Relaxed crystal structures

RuTa3S8 (Imm2), relaxed in r2SCAN:
{"group": "Imm2", "cell": {"a": 3.338, "b": 25.336, "c": 5.652}, "sites": [["Ru", "2a", 0, 0, 0], ["Ta", "2b", 0, 0.5, -0.0071], ["Ta", "4d", 0, 0.2502, 0.0082], ["S", "4d", 0, 0.061, 0.3254], ["S", "4d", 0, 0.188, 0.6748], ["S", "4d", 0, 0.3115, 0.674], ["S", "4d", 0, 0.4425, 0.3387]]}

RbRu2S2 (I4/mmm), relaxed in r2SCAN:
{"group": "I4/mmm", "cell": {"a": 3.932, "c": 13.181}, "sites": [["Rb", "2a", 0, 0, 0], ["Ru", "4d", 0, 0.5, 0.25], ["S", "4e", 0, 0, 0.3422]]}

Lu7Ru2S2 (Imm2), relaxed in r2SCAN:
{"group": "Imm2", "cell": {"a": 3.779, "b": 14.462, "c": 8.835}, "sites": [["Lu", "2a", 0, 0, 0], ["Lu", "4d", 0, 0.1225, 0.4122], ["Lu", "4d", 0, 0.3178, 0.6282], ["Lu", "4d", 0, 0.3631, 0.2517], ["Ru", "4d", 0, 0.2369, 0.9303], ["S", "2a", 0, 0, 0.6527], ["S", "2b", 0, 0.5, 0.755]]}

CsRu2S2 (I4/mmm), relaxed in r2SCAN:
{"group": "I4/mmm", "cell": {"a": 3.942, "c": 13.913}, "sites": [["Cs", "2a", 0, 0, 0], ["Ru", "4d", 0, 0.5, 0.25], ["S", "4e", 0, 0, 0.3368]]}

RbRuS2 (C2/c), relaxed in r2SCAN:
{"group": "C2/c", "cell": {"a": 7.276, "b": 11.615, "c": 5.434, "beta": 111.98}, "sites": [["Rb", "4e", 0, 0.1434, 0.25], ["Ru", "4e", 0, 0.5001, 0.25], ["S", "8f", 0.1917, 0.3914, 0.0973]]}

CsRuS2 (C2/c), relaxed in r2SCAN:
{"group": "C2/c", "cell": {"a": 7.631, "b": 12.095, "c": 5.447, "beta": 110.78}, "sites": [["Cs", "4e", 0, 0.1448, 0.25], ["Ru", "4e", 0, 0.4999, 0.25], ["S", "8f", 0.1812, 0.396, 0.0906]]}
